Relaxed structures: Fm-3m NdTe(100) on I41md TaP(001)

1 cell of NdTe(100) on 2 of TaP(001), with [01-1] along [1-10]; the film is strained by +4.7% and +4.7% in the plane and −1.2% along its normal. The learned potential PET-MAD placed the film on the substrate, for up to three pairs of terminations. DFT then relaxed up to 6 Å on each side of the interface, with the rest of the substrate held and the rest of the film rigid, and the same atoms of each slab alone.

The interface (4 Nd, 10 P, 10 Ta and 4 Te atoms), relaxed in r2SCAN+rVV10:
28
Lattice="3.3177 3.3177 0 -3.3177 3.3177 0 0 0 38.4" pbc="T T F"
P -1.655 4.965 7.059
P 1.663 4.965 7.059
Ta 0.007 3.304 7.974
Ta 0.007 6.622 7.974
P 0.003 1.648 9.913
P 0.003 4.966 9.913
Ta -1.658 3.307 10.88
Ta 1.66 3.307 10.88
P 0 0 12.755
P 0 3.318 12.755
Ta -1.659 1.659 13.698
Ta 1.659 1.659 13.698
P -1.66 3.307 15.585
P 1.658 3.33 15.585
Ta 0.029 1.659 16.534
Ta -0.03 4.977 16.538
P -1.654 1.662 18.356
P 1.65 1.661 18.492
Ta 0 3.328 19.294
Ta -0.001 6.631 19.294
Te 1.587 4.974 21.514
Nd 1.602 1.658 21.622
Nd 1.572 4.975 24.663
Te 1.564 1.656 24.781
Te 1.56 4.976 27.797
Nd 1.559 1.658 27.921
Nd 1.554 4.969 30.854
Te 1.559 1.652 31.231

The strained slab of Fm-3m NdTe(100) alone (4 Nd and 4 Te atoms), relaxed in r2SCAN+rVV10:
8
Lattice="3.3177 3.3177 0 -3.3177 3.3177 0 0 0 23.04" pbc="T T F"
Te 1.586 4.958 6.654
Nd 1.585 1.641 7.085
Nd 1.587 4.961 9.873
Te 1.587 1.644 10.074
Te 1.589 4.966 13.062
Nd 1.587 1.648 13.187
Nd 1.583 4.959 16.119
Te 1.587 1.642 16.496
